Relaxed point defects in Ga2In4SbAs5 (Pmm2)

Each is one defect in a periodic cell, named by the atoms that it adds and removes. Nearby atoms may have rearranged, and its site needn't be the most stable one. Unless it was free, the lattice is the bulk crystal's, which may come from another functional.

As in place of one In atom (As21Ga8In15Sb4, charge -6), loosely relaxed in r2SCAN:
48
Lattice="-8.5313 0 6.0542 8.5313 0 6.0542 0 12.7827 0" pbc="T T T"
In 0.074 3.554 0.318
As -2.007 8.451 1.583
As -2.097 4.308 1.664
As 2.145 8.383 1.714
Sb 1.339 1.768 2.35
In 2.163 10.948 2.69
As 2.967 3.754 2.8
Ga -2.072 6.422 2.944
In -2.319 2.067 3.128
Ga 2.181 6.162 3.086
In -2.196 10.598 3.226
As -4.168 6.357 4.275
As 0.004 6.333 4.408
As 4.422 6.41 4.434
As -0.102 1.925 4.635
As 4.239 2.033 4.631
As 0.101 10.667 4.564
As 4.208 10.663 4.561
As -4.355 1.772 4.761
As -4.354 10.761 4.788
In -4.203 4.156 5.838
Ga 4.381 12.724 5.946
In 0.014 4.203 6.039
In 4.412 4.25 6.042
In -8.4 8.294 6.001
In -4.346 8.401 6.025
In 0.009 8.467 6.035
Ga -8.003 12.531 6.026
In 4.392 8.486 6.069
Ga -0.108 12.643 6.058
As -6.454 5.155 6.699
Ga -5.483 12.753 6.811
Sb -2.486 12.692 7.256
Sb 2.172 12.696 7.422
Sb 6.597 12.68 7.378
As -2.142 4.308 7.588
As 2.2 4.335 7.574
As 2.187 8.277 7.573
As -2.155 8.365 7.58
Ga -2.012 6.37 9.026
In -2.207 2.049 9.073
In 2.188 2.171 9.135
Ga 2.117 6.304 9.077
In 2.23 10.435 9.105
In -2.144 10.591 9.094
As -0.026 1.762 10.518
As 0.015 6.114 10.478
As 0.041 10.516 10.586

As in place of one In atom (As21Ga8In15Sb4, charge -1, atomic moments summing to 0.5 μB), relaxed in r2SCAN:
48
Lattice="-8.5313 0 6.0542 8.5313 0 6.0542 0 12.7827 0" pbc="T T T"
In 0.006 8.459 0.037
Sb 2.131 0.395 1.542
As -2.1 4.415 1.596
As -2.147 8.381 1.581
As 2.133 8.414 1.597
In 2.134 10.716 2.921
In -2.089 2.197 3.026
Ga -2.118 6.403 3.037
Ga 2.131 6.357 2.966
In -2.145 10.557 3.103
As 2.134 2.984 3.795
As -4.252 6.408 4.397
As 0.006 6.358 4.392
As 4.26 6.358 4.39
As -4.224 2.087 4.584
As 0.041 10.62 4.578
As 4.225 10.619 4.58
As -4.286 10.68 4.64
As -0.028 2.036 4.705
As 4.294 2.032 4.708
Ga -4.388 0.011 5.947
Ga -0.003 12.67 5.921
Ga 4.27 12.666 5.927
In -4.266 4.314 6.03
In -0.017 4.301 6.102
In 4.284 4.301 6.101
In 0.015 8.42 6.062
In 4.251 8.418 6.062
In -4.271 8.46 6.091
Sb -2.167 12.741 7.405
Sb 6.438 12.742 7.404
Sb 2.132 12.752 7.453
As -6.398 4.361 7.561
As -2.166 4.413 7.649
As -2.118 8.381 7.636
As 2.133 8.354 7.643
As 2.134 4.413 7.652
In -2.179 2.195 9.081
In 2.134 2.234 9.131
Ga -2.145 6.4 9.09
Ga 2.134 6.386 9.11
In 2.134 10.523 9.134
In -2.121 10.556 9.158
As -0.012 6.407 10.45
As -0.041 2.091 10.634
As 0.022 10.679 10.693
Ga 0.124 0.013 11.994
In 0.001 4.315 12.085

As in place of one In atom (As21Ga8In15Sb4, charge -3, atomic moments summing to 0.5 μB), loosely relaxed in r2SCAN:
48
Lattice="-8.5313 0 6.0542 8.5313 0 6.0542 0 12.7827 0" pbc="T T T"
As 1.872 4.477 1.42
As -2.065 8.298 1.604
As 2.096 8.404 1.6
As -2.819 4.458 2.28
In 2.103 2.326 2.879
Ga 2.202 6.336 2.958
In -2.1 10.568 2.972
In 2.15 10.552 3.101
In -2.099 2.187 3.254
Ga -2.037 6.454 3.299
As 4.31 6.418 4.293
As 4.232 1.971 4.393
As 0.143 6.429 4.472
As -4.288 6.466 4.5
As 0.11 2.101 4.634
As 4.326 10.621 4.61
As -4.207 10.688 4.608
As 0.002 10.681 4.606
As -4.298 2.064 4.705
In 4.512 4.214 5.757
Ga 4.282 12.772 5.845
Ga 0.055 12.776 5.897
Ga -4.293 12.761 5.954
In 0.074 4.329 6.136
In 4.33 8.374 6.078
In -4.298 8.501 6.134
In 0.079 8.491 6.108
In -4.372 4.348 6.155
As 7.14 4.305 6.268
Sb -2.091 0.002 7.413
Sb 6.438 0.083 7.387
Sb -6.46 12.734 7.417
Sb 2.185 12.776 7.432
As 2.328 4.4 7.511
As -2.134 4.392 7.609
As -2.09 8.359 7.61
As 2.213 8.384 7.648
In -1.995 2.222 9.132
In 2.151 2.274 9.102
Ga -1.999 6.375 9.08
Ga 2.152 6.352 9.069
In -2.083 10.534 9.076
In 2.173 10.552 9.14
As 0.054 6.13 10.48
As 0.07 2.289 10.733
As 0.01 10.619 10.66
Ga 0.02 0.054 11.798
In 0.028 8.292 12.031

As in place of one In atom (As21Ga8In15Sb4, charge -5, atomic moments summing to 0.6 μB), loosely relaxed in r2SCAN:
48
Lattice="-8.5313 0 6.0542 8.5313 0 6.0542 0 12.7827 0" pbc="T T T"
In 0.112 3.51 0.539
As -2.062 8.405 1.553
As -2.121 4.292 1.735
As 2.117 8.526 1.685
Sb 1.329 1.546 2.443
In 2.214 11.15 2.554
As 3.086 3.403 2.912
Ga 2.18 6.207 3.003
Ga -2.128 6.416 3.006
In -2.162 10.601 3.122
In -2.391 2.048 3.176
As -4.212 6.225 4.377
As 0.03 6.353 4.373
As 4.377 6.384 4.372
As 0.113 10.679 4.496
As 4.166 10.672 4.518
As -0.159 1.935 4.629
As 4.404 2.111 4.67
As -4.346 10.646 4.65
As -4.448 1.828 4.796
Ga 4.307 12.701 5.92
In 0.051 4.245 5.994
In -8.427 8.317 5.985
In -4.392 8.349 6.005
In -0.004 8.487 6.008
In 4.324 8.477 6.031
Ga -0.119 12.63 5.985
In 4.422 4.328 6.089
Ga -7.929 12.527 6.075
In -4.359 4.056 6.236
Ga -5.07 12.527 6.36
As -6.592 5.358 6.757
Sb 6.545 12.743 7.334
Sb -2.376 12.723 7.352
Sb 2.121 12.744 7.412
As -2.187 8.376 7.541
As -2.065 4.334 7.584
As 2.194 4.371 7.57
As 2.157 8.27 7.567
Ga -1.993 6.398 8.999
In 2.146 10.449 9.05
In -2.044 2.131 9.105
In 2.145 2.223 9.125
Ga 2.11 6.323 9.116
In -2.16 10.549 9.106
As -0.005 6.131 10.487
As 0.045 1.815 10.63
As 0.012 10.548 10.585

As in place of one Ga atom (As21Ga7In16Sb4, charge -2), loosely relaxed in r2SCAN:
48
Lattice="-8.5313 0 6.0542 8.5313 0 6.0542 0 12.7827 0" pbc="T T T"
As 2.122 4.417 1.505
As -2.13 4.408 1.635
As -2.057 8.412 1.564
As 2.141 7.958 1.732
In 2.14 10.343 2.915
Ga -2.246 6.448 3.027
In -2.128 2.209 3.072
In 2.13 2.299 3.065
In -2.091 10.561 3.077
As 2.106 5.792 3.665
As -4.316 6.462 4.376
As -0.32 6.364 4.527
As 4.574 6.398 4.503
As -0.003 2.079 4.617
As 4.263 2.086 4.618
As -4.269 2.162 4.621
As -4.248 10.71 4.575
As 0.066 10.664 4.581
As 4.212 10.667 4.583
Ga -4.293 0.028 5.875
Ga 0.026 12.756 5.883
Ga 4.246 12.76 5.881
In -0.065 4.297 6.084
In 4.319 4.327 6.057
In -4.229 4.421 6.068
In 8.486 4.411 6.054
In -8.331 8.52 6.104
In -4.456 8.528 6.097
In -0.065 8.473 6.076
In 4.347 8.479 6.083
Sb -2.13 12.77 7.393
Sb 6.401 12.778 7.391
Sb 2.136 0.022 7.452
Sb -6.397 12.753 7.465
As 2.134 4.428 7.585
As -2.194 8.408 7.611
As 2.139 8.369 7.587
As -2.146 4.406 7.707
In -2.146 2.198 9.13
In 2.138 2.294 9.12
Ga 2.138 6.391 9.067
Ga -2.009 6.454 9.09
In 2.136 10.535 9.097
In -2.163 10.552 9.132
As 0.063 6.462 10.432
As -0.007 10.704 10.636
As 0.005 2.155 10.663
Ga 0.035 0.029 11.927

As in place of one Ga atom (As21Ga7In16Sb4, charge -4), relaxed in r2SCAN:
48
Lattice="-8.5313 0 6.0542 8.5313 0 6.0542 0 12.7827 0" pbc="T T T"
As 2.22 4.759 1.683
As 2.217 8.033 1.679
Ga -2.46 6.396 2.786
In 2.192 2.399 2.859
In 2.19 10.389 2.86
In -2.062 2.296 3.032
In -2.066 10.496 3.026
As 4.28 6.387 4.229
As -4.481 6.397 4.296
As 0.113 2.117 4.531
As 4.244 2.101 4.55
As 1.118 6.366 4.462
As 0.108 10.653 4.528
As 4.243 10.679 4.55
As -4.147 2.104 4.639
As -4.152 10.678 4.635
As -1.379 6.375 4.84
Ga 4.291 -0.001 5.836
Ga 0.06 12.777 5.829
Ga -4.156 -0.001 5.927
In 4.308 4.399 5.942
In 4.303 8.378 5.94
In 0.185 4.382 5.985
In 0.168 8.372 5.961
In -8.312 4.35 6.094
In -4.278 4.381 6.084
In -8.315 8.442 6.09
In -4.278 8.405 6.087
Sb -6.329 0.003 7.429
Sb 6.433 0.005 7.409
Sb 2.184 12.779 7.428
As 6.444 4.385 7.487
As 6.442 8.404 7.484
Sb -2.025 12.781 7.474
As -2.034 4.411 7.611
As -2.037 8.368 7.611
As 2.237 4.344 7.667
As 2.221 8.431 7.65
Ga 2.029 6.393 9.035
In -2.101 2.296 9.139
Ga -2.103 6.389 9.122
In -2.104 10.483 9.137
In 2.235 2.219 9.178
In 2.229 10.551 9.171
As 0.004 6.394 10.433
As 0.054 2.109 10.67
As 0.051 10.681 10.666
Ga 0.068 0.003 11.943

As in place of one Ga atom (As21Ga7In16Sb4, charge -6), loosely relaxed in r2SCAN:
48
Lattice="-8.5313 0 6.0542 8.5313 0 6.0542 0 12.7827 0" pbc="T T T"
As -1.894 8.481 1.546
As -2.07 4.469 1.578
As 1.783 6.475 1.84
In 2.151 2.002 2.936
In -2.058 2.235 2.975
Ga -2.291 6.531 2.979
In 2.115 9.478 2.989
In -2.069 10.615 3.079
As 1.869 6.659 4.227
As 4.623 6.502 4.388
As -4.325 6.581 4.408
As -4.216 2.132 4.499
As 0.048 2.14 4.593
As 4.237 2.13 4.618
As -4.207 10.574 4.568
As 0.101 10.734 4.585
As 4.129 10.725 4.64
As -0.566 6.554 4.719
Ga -4.353 12.748 5.731
Ga 0 0.014 5.917
Ga 4.309 0.016 5.926
In -4.131 4.408 5.928
In 4.375 4.466 5.976
In -0.036 4.378 6.063
In 4.499 8.512 6.104
In -0.203 8.701 6.261
In -7.945 8.786 6.331
In -4.96 8.498 6.55
Sb -2.227 0.028 7.335
Sb 6.537 0.017 7.326
As -6.303 4.102 7.38
Sb -6.396 12.424 7.412
Sb 2.158 0.079 7.452
As 2.185 4.517 7.532
As 2.18 8.404 7.514
As -2.113 4.476 7.696
As -2.365 8.449 7.672
In -2.201 2.234 9.06
In 2.155 2.375 9.051
Ga -1.867 6.539 9.144
Ga 2.176 6.476 9.063
In 2.193 10.54 9.065
In -2.301 10.618 9.137
As -0.013 2.183 10.548
As 0.173 6.611 10.49
As -0.048 10.709 10.485
Ga 0.134 0.027 11.767
In 0.027 4.446 12.029

As in place of one Ga atom (As21Ga7In16Sb4, charge -1, atomic moments summing to 0.5 μB), relaxed in r2SCAN:
48
Lattice="-8.5313 0 6.0542 8.5313 0 6.0542 0 12.7827 0" pbc="T T T"
In 0.111 8.469 0.088
As -2.127 4.42 1.627
As -2.109 8.413 1.583
As 2.137 8.075 1.728
In 2.131 2.194 3.049
Ga -2.254 6.446 3.033
In 2.138 10.403 2.97
In -2.122 2.218 3.061
In -2.125 10.564 3.093
As 2.124 5.764 3.568
As -4.324 6.432 4.394
As -0.259 6.425 4.473
As 4.525 6.44 4.467
As -4.26 2.129 4.607
As 0.003 2.119 4.611
As 4.26 2.124 4.609
As -4.272 10.666 4.615
As 0.04 10.704 4.583
As 4.234 10.706 4.583
Ga -4.276 0.005 5.876
Ga 0.021 0.012 5.885
Ga 4.248 0.016 5.882
In 8.484 4.362 6.045
In -0.056 4.346 6.078
In -4.225 4.367 6.056
In 4.317 4.358 6.066
In -4.368 8.469 6.141
In -0.038 8.513 6.07
In 4.318 8.517 6.074
Sb 2.135 0.016 7.445
Sb -6.395 12.726 7.429
Sb -2.127 12.776 7.406
Sb 6.393 12.778 7.408
As -6.407 4.323 7.548
As 2.134 4.428 7.589
As -2.145 8.411 7.632
As 2.138 8.374 7.594
As -2.142 4.42 7.689
In -2.147 2.213 9.116
In 2.135 2.277 9.114
Ga 2.135 6.392 9.063
Ga -2.007 6.451 9.091
In 2.135 10.535 9.106
In -2.134 10.561 9.144
As 0.064 6.433 10.448
As -0.005 2.122 10.658
As 0.012 10.666 10.67
Ga 0.013 0.003 11.936

As in place of one Ga atom (As21Ga7In16Sb4, charge -3, atomic moments summing to 0.5 μB), loosely relaxed in r2SCAN:
48
Lattice="-8.5313 0 6.0542 8.5313 0 6.0542 0 12.7827 0" pbc="T T T"
As -2.056 4.466 1.548
As 2.208 4.743 1.712
As 2.173 8.058 1.683
In 2.189 2.379 2.892
Ga -2.382 6.537 2.87
In 2.188 10.406 2.857
In -2.086 2.298 3.039
In -2.094 10.552 3.013
As 1.287 6.017 4.242
As 4.339 6.352 4.241
As -4.408 6.432 4.331
As 0.084 2.028 4.516
As 0.092 10.663 4.502
As -4.166 2.112 4.646
As 4.257 2.128 4.568
As -4.219 10.653 4.571
As 4.208 10.7 4.575
As -1.094 6.399 4.87
Ga 4.276 0.026 5.848
Ga 0.043 12.737 5.85
In 4.308 8.374 5.9
Ga -4.193 12.759 5.88
In 0.29 4.229 5.989
In 4.374 4.405 6.001
In -0.069 8.504 6.036
In -8.344 4.371 6.13
In -4.248 4.391 6.11
In -8.332 8.47 6.074
In -4.339 8.452 6.113
Sb -6.333 0.008 7.423
Sb 2.167 0.005 7.43
Sb 6.428 0.035 7.389
Sb -2.067 12.779 7.445
As 2.147 8.325 7.518
As 6.429 8.463 7.471
As -1.977 4.406 7.571
As 2.288 4.339 7.703
As -2.154 8.407 7.694
In -2.114 2.302 9.112
Ga -2.063 6.359 9.108
Ga 2.073 6.382 9.058
In 2.17 10.489 9.055
In 2.21 2.207 9.205
In -2.148 10.552 9.171
As 0.035 6.399 10.441
As 0.045 10.687 10.637
As 0.027 2.136 10.681
Ga 0.071 0.013 11.931

As in place of one Ga atom (As21Ga7In16Sb4, charge -5, atomic moments summing to 0.5 μB), loosely relaxed in r2SCAN:
48
Lattice="-8.5313 0 6.0542 8.5313 0 6.0542 0 12.7827 0" pbc="T T T"
In 0.473 8.755 0.38
As -2.059 4.467 1.595
As -1.992 8.458 1.568
As 1.843 6.492 1.671
In 2.141 9.712 2.885
In 2.152 2.016 3.022
In -2.054 2.22 2.969
Ga -2.312 6.513 3.012
In -2.125 10.583 3.116
As 1.903 6.975 4.003
As 4.601 6.435 4.369
As -4.22 2.125 4.485
As -4.333 6.584 4.452
As 0.031 2.143 4.616
As 4.268 2.116 4.632
As -0.468 6.564 4.645
As -4.269 10.56 4.613
As 0.082 10.728 4.566
As 4.154 10.711 4.624
Ga -4.357 12.758 5.748
Ga -0.009 0.002 5.902
In -4.156 4.381 5.935
Ga 4.304 12.779 5.924
In 4.389 4.434 6.015
In -0.032 4.399 6.068
In 4.45 8.471 6.061
In -0.178 8.684 6.237
In -4.858 8.506 6.646
Sb -2.221 0 7.34
Sb 2.146 0.058 7.431
As -6.307 4.071 7.416
Sb -6.409 12.511 7.415
Sb 6.509 12.763 7.353
As 2.189 4.519 7.54
As 2.173 8.392 7.512
As -2.114 4.484 7.671
As -2.297 8.425 7.701
In -2.195 2.232 9.029
In 2.141 2.348 9.034
Ga 2.184 6.475 9.074
In 2.181 10.535 9.053
Ga -1.849 6.507 9.166
In -2.25 10.603 9.156
As -0.025 2.165 10.546
As 0.188 6.604 10.512
As -0.016 10.673 10.532
Ga 0.1 0.016 11.79
In 0.034 4.416 12.03

One interstitial In atom (As40Ga16In33Sb8, charge +3), relaxed in r2SCAN:
97
Lattice="-8.5313 0 -12.1084 -8.5313 0 12.1084 -8.5313 12.7827 0" pbc="T T T"
As -10.671 4.414 -10.537
As -14.96 8.368 -10.538
In -10.662 2.223 -9.088
Ga -10.664 6.382 -9.086
In -14.914 10.535 -9.054
As -12.796 6.405 -7.74
As -12.796 2.125 -7.533
As -8.536 2.133 -7.532
As -17.067 10.65 -7.533
As -12.796 10.673 -7.516
Ga -8.333 -0.001 -6.362
In -12.797 4.336 -6.085
In -12.796 8.454 -6.05
In -8.514 4.339 -6.05
In -17.046 8.443 -6.05
Sb -10.543 0 -4.764
Sb -6.36 0 -4.668
As -6.393 4.412 -4.494
As -14.922 4.453 -4.524
As -10.671 4.453 -4.524
As -19.203 8.329 -4.524
As -14.925 8.37 -4.494
As -10.669 8.37 -4.493
In -12.796 -0.001 -3.06
In -6.376 2.255 -3.012
In -15.048 2.353 -3.005
In -10.543 2.352 -3.007
Ga -14.938 6.408 -3.039
Ga -10.654 6.408 -3.039
Ga -6.406 6.374 -3.039
In -19.075 10.43 -3.005
In -14.908 10.528 -3.012
In -10.684 10.528 -3.011
As -17.062 6.391 -1.683
As -12.796 6.415 -1.698
As -8.53 6.391 -1.683
As -4.265 2.109 -1.463
As -12.797 10.673 -1.463
As -17.108 2.107 -1.436
As -12.796 2.142 -1.437
As -8.484 2.107 -1.437
As -21.329 10.64 -1.436
As -17.016 10.675 -1.437
As -8.577 10.675 -1.436
Ga -8.523 0 -0.184
Ga -4.264 0 -0.2
Ga -12.795 0.001 0.004
In -17.085 4.343 0.008
In -8.508 4.343 0.007
In -4.265 4.308 0.013
In -17.039 8.439 0.008
In -8.554 8.439 0.007
In -12.796 8.474 0.013
In -12.796 4.496 0.096
In -21.328 8.286 0.096
Sb -6.387 0 1.326
Sb -2.142 0 1.327
Sb -14.984 0 1.391
Sb -10.607 0 1.392
As -14.96 4.414 1.571
As -10.633 4.415 1.571
As -6.391 4.414 1.571
As -19.165 8.368 1.571
As -14.922 8.368 1.571
As -10.671 8.369 1.571
In -6.398 2.223 3.02
Ga -14.928 6.4 3.022
Ga -10.664 6.401 3.023
Ga -6.397 6.381 3.022
In -14.929 10.56 3.02
In -10.662 10.559 3.021
In -14.915 2.247 3.054
In -10.677 2.247 3.054
In -19.208 10.536 3.054
As -17.062 6.392 4.37
As -12.796 6.378 4.368
As -8.531 6.391 4.37
As -12.796 2.109 4.593
As -8.524 2.133 4.576
As -17.055 10.65 4.576
As -12.796 10.657 4.576
Ga -8.728 0 5.746
Ga -12.796 0 5.847
Ga -4.265 0 5.791
In -12.797 8.447 6.023
In -12.796 4.328 6.058
In -8.548 4.339 6.059
In -17.08 8.443 6.059
Sb -6.518 0 7.345
Sb -10.701 0 7.441
As -10.669 4.412 7.616
As -14.922 8.329 7.584
In -10.683 2.255 9.097
Ga -10.654 6.375 9.069
In -15.049 10.43 9.102
As -12.796 6.368 10.411
Ga -8.538 0 11.926

Sb in place of one Ga atom (As40Ga15In32Sb9, charge +2), relaxed in r2SCAN:
96
Lattice="-8.5313 0 -12.1084 -8.5313 0 12.1084 -8.5313 12.7827 0" pbc="T T T"
As -10.665 4.422 -10.525
As -14.942 8.362 -10.525
In -10.745 2.229 -9.094
Ga -14.933 6.388 -9.072
Ga -10.674 6.395 -9.071
In -14.863 10.554 -9.092
As -12.804 6.391 -7.714
As -8.538 2.223 -7.573
As -17.071 10.561 -7.574
As -12.83 2.128 -7.515
As -12.78 10.657 -7.51
Sb -8.541 0 -6.162
In -12.822 4.336 -6.031
In -8.538 4.402 -5.971
In -17.07 8.382 -5.972
In -12.786 8.446 -6.03
Sb -10.867 0.001 -4.591
Sb -6.212 0.001 -4.589
As -14.942 4.412 -4.469
As -10.691 4.431 -4.469
As -6.385 4.431 -4.468
As -19.223 8.352 -4.469
As -14.917 8.352 -4.468
As -10.666 8.369 -4.467
In -14.94 2.241 -2.996
Ga -14.934 6.377 -3.009
Ga -10.671 6.405 -3.007
Ga -6.402 6.406 -3.009
In -10.663 10.541 -2.993
In -10.675 2.308 -2.944
In -6.402 2.311 -2.94
In -19.206 10.475 -2.944
In -14.933 10.473 -2.94
As -17.068 6.39 -1.658
As -12.803 6.389 -1.653
As -8.537 6.393 -1.658
As -17.067 2.111 -1.45
As -12.819 2.111 -1.441
As -8.54 2.107 -1.441
As -4.255 2.112 -1.44
As -21.35 10.673 -1.44
As -17.071 10.677 -1.441
As -12.787 10.672 -1.439
As -8.536 10.674 -1.45
Ga -12.79 0.001 -0.17
Ga -8.54 0.001 -0.163
Ga -4.285 0.002 -0.17
In -17.068 4.323 0.018
In -12.803 4.33 0.027
In -8.54 4.337 0.025
In -4.271 4.333 0.027
In -17.072 8.446 0.025
In -21.335 8.454 0.028
In -12.803 8.45 0.027
In -8.537 8.461 0.018
Sb -14.936 0.001 1.344
Sb -2.136 0.001 1.341
Sb -10.668 0.001 1.364
Sb -6.409 0.001 1.361
As -14.941 4.422 1.583
As -10.67 4.418 1.581
As -6.407 4.421 1.577
As -19.202 8.365 1.582
As -14.939 8.362 1.577
As -10.665 8.361 1.583
In -14.861 2.23 3.016
In -10.65 2.239 3.043
In -6.428 2.241 3.038
Ga -14.932 6.395 3.037
Ga -10.675 6.388 3.037
In -19.183 10.545 3.044
In -14.961 10.542 3.038
In -10.748 10.555 3.013
As -17.069 6.398 4.39
As -12.804 6.392 4.394
As -8.538 6.385 4.39
As -12.779 2.127 4.598
As -8.537 2.112 4.603
As -17.07 10.672 4.604
As -12.831 10.656 4.594
Ga -12.717 0.001 5.811
Ga -4.354 0.001 5.801
Ga -8.536 0.001 5.868
In -12.785 4.337 6.078
In -8.538 4.318 6.079
In -12.822 8.447 6.077
In -17.07 8.465 6.079
Sb -10.653 0.001 7.436
Sb -6.415 0.001 7.43
As -10.665 4.414 7.641
As -14.941 8.371 7.64
In -10.663 2.243 9.115
Ga -10.671 6.378 9.101
In -14.94 10.543 9.113
As -12.803 6.394 10.456
Ga -8.535 0.001 11.921

Sb in place of one As atom (As39Ga16In32Sb9, charge +1, atomic moments summing to 0.6 μB), relaxed in r2SCAN:
96
Lattice="-8.5313 0 -12.1084 -8.5313 0 12.1084 -8.5313 12.7827 0" pbc="T T T"
As -10.683 4.446 -10.556
As -14.933 8.369 -10.517
In -10.772 2.248 -9.124
Ga -14.929 6.387 -9.066
Ga -10.666 6.401 -9.063
In -14.923 10.552 -9.041
As -12.797 6.395 -7.708
As -12.828 2.115 -7.502
Sb -8.531 2.105 -7.502
As -17.062 10.619 -7.506
As -12.794 10.675 -7.503
Ga -17.062 12.645 -6.131
In -12.796 4.329 -6.027
In -8.531 4.434 -5.95
In -17.063 8.418 -6.029
In -12.796 8.462 -6.025
Sb -19.217 12.762 -4.664
Sb -14.908 12.762 -4.664
As -14.928 4.414 -4.466
As -19.193 8.363 -4.475
As -14.932 8.363 -4.475
As -10.661 8.379 -4.472
As -10.682 4.437 -4.442
As -6.38 4.438 -4.442
In -14.926 2.234 -2.986
In -10.658 2.234 -2.988
In -6.404 2.234 -2.988
Ga -19.196 6.392 -3.01
Ga -14.929 6.392 -3.01
Ga -10.671 6.416 -2.998
In -19.202 10.528 -2.975
In -14.922 10.527 -2.975
In -10.664 10.556 -2.986
As -17.062 6.397 -1.657
As -12.799 6.413 -1.654
As -8.531 6.402 -1.652
As -17.062 2.113 -1.452
As -12.793 2.109 -1.451
As -4.269 2.109 -1.451
As -17.062 10.671 -1.451
As -8.531 2.111 -1.446
As -21.33 10.659 -1.447
As -12.795 10.658 -1.447
As -8.531 10.679 -1.449
Ga -21.318 12.773 -0.179
Ga -17.062 12.78 -0.163
Ga -12.807 12.772 -0.18
In -17.062 4.326 0.023
In -12.781 4.338 0.006
In -8.531 4.329 0.026
In -4.281 4.338 0.005
In -21.328 8.461 0.044
In -17.062 8.461 0.031
In -12.797 8.46 0.044
In -8.531 8.466 0.032
Sb -23.444 12.769 1.341
Sb -10.681 12.77 1.34
Sb -10.663 0.003 1.359
Sb -6.398 0.003 1.359
As -14.912 4.446 1.553
As -10.664 4.413 1.581
As -6.398 4.413 1.581
As -19.192 8.38 1.591
As -14.933 8.38 1.591
As -10.661 8.369 1.591
In -14.82 2.248 2.984
Ga -14.927 6.402 3.046
Ga -10.664 6.387 3.043
In -10.646 2.233 3.065
In -6.416 2.233 3.065
In -19.192 10.562 3.068
In -14.932 10.562 3.068
In -10.67 10.553 3.067
As -17.062 6.428 4.399
As -12.796 6.395 4.4
As -8.531 6.365 4.394
As -12.765 2.115 4.606
As -8.531 2.109 4.61
As -17.062 10.697 4.606
As -12.799 10.675 4.606
Ga -12.796 0.001 5.888
Ga -8.53 0.012 5.904
Ga -4.265 0.002 5.888
In -12.798 4.329 6.081
In -8.531 4.314 6.091
In -17.063 8.49 6.081
In -12.797 8.462 6.083
Sb -10.668 0.004 7.421
Sb -6.394 0.004 7.421
As -10.666 4.414 7.642
As -14.933 8.379 7.636
In -10.667 2.234 9.123
Ga -14.922 6.416 9.111
In -14.928 10.556 9.122
As -12.794 6.414 10.454
Ga -8.531 0.006 11.945

In in place of one Ga atom (As40Ga15In33Sb8, charge +1, atomic moments summing to 0.6 μB), relaxed in r2SCAN:
96
Lattice="-8.5313 0 -12.1084 -8.5313 0 12.1084 -8.5313 12.7827 0" pbc="T T T"
As -10.667 4.443 -10.543
As -14.922 8.342 -10.541
In -10.679 2.263 -9.075
Ga -14.927 6.378 -9.066
Ga -10.662 6.406 -9.067
In -14.906 10.522 -9.071
As -12.795 6.391 -7.712
As -8.528 2.24 -7.584
As -17.06 10.543 -7.584
As -12.793 2.111 -7.511
As -12.794 10.672 -7.506
In -8.528 0 -6.224
In -12.794 4.322 -6.031
In -8.529 4.374 -6.027
In -17.06 8.408 -6.027
In -12.794 8.459 -6.029
Sb -10.775 0 -4.619
Sb -6.282 0 -4.616
As -14.927 4.407 -4.475
As -10.662 4.417 -4.473
As -6.396 4.418 -4.473
As -19.194 8.365 -4.473
As -14.927 8.365 -4.473
As -10.661 8.375 -4.473
In -14.926 2.23 -2.989
In -10.678 2.253 -2.968
In -6.379 2.253 -2.966
Ga -19.192 6.386 -3.018
Ga -14.927 6.385 -3.019
Ga -10.661 6.396 -3.018
Ga -6.396 6.398 -3.019
In -19.21 10.53 -2.968
In -14.911 10.529 -2.966
In -10.661 10.552 -2.985
As -17.06 6.393 -1.663
As -12.795 6.39 -1.671
As -8.528 6.39 -1.663
As -8.53 2.11 -1.455
As -17.061 10.672 -1.455
As -17.058 2.109 -1.448
As -12.807 2.116 -1.433
As -4.249 2.117 -1.432
As -21.339 10.666 -1.433
As -12.781 10.666 -1.432
As -8.527 10.674 -1.449
Ga -12.798 0 -0.157
Ga -8.528 0 -0.17
Ga -4.257 0 -0.156
In -17.059 4.327 0.021
In -12.793 4.337 0.022
In -8.53 4.324 0.023
In -4.265 4.339 0.021
In -21.325 8.446 0.022
In -12.796 8.444 0.021
In -17.061 8.459 0.023
In -8.527 8.455 0.021
Sb -14.929 0 1.371
Sb -10.659 0 1.358
Sb -6.397 0 1.357
Sb -2.123 0 1.37
As -14.922 4.441 1.568
As -10.663 4.406 1.578
As -6.396 4.407 1.577
As -10.667 8.34 1.565
As -19.194 8.377 1.578
As -14.927 8.375 1.577
In -14.906 2.261 3.038
Ga -14.927 6.405 3.042
Ga -10.662 6.377 3.042
In -10.68 10.52 3.034
In -10.662 2.228 3.063
In -6.396 2.229 3.06
In -19.193 10.554 3.062
In -14.927 10.553 3.06
As -17.06 6.429 4.395
As -12.795 6.391 4.397
As -8.529 6.354 4.395
As -12.794 2.11 4.602
As -8.528 2.099 4.596
As -17.059 10.683 4.596
As -12.793 10.672 4.598
Ga -12.759 0 5.887
Ga -8.526 0 5.889
Ga -4.292 0 5.879
In -12.794 4.323 6.08
In -8.529 4.299 6.082
In -17.06 8.483 6.082
In -12.794 8.46 6.078
Sb -10.641 0 7.418
Sb -6.408 0 7.414
As -10.661 4.407 7.635
As -14.928 8.376 7.634
In -10.661 2.231 9.123
In -14.926 10.553 9.12
As -12.795 6.392 10.438
Ga -8.526 0 11.948
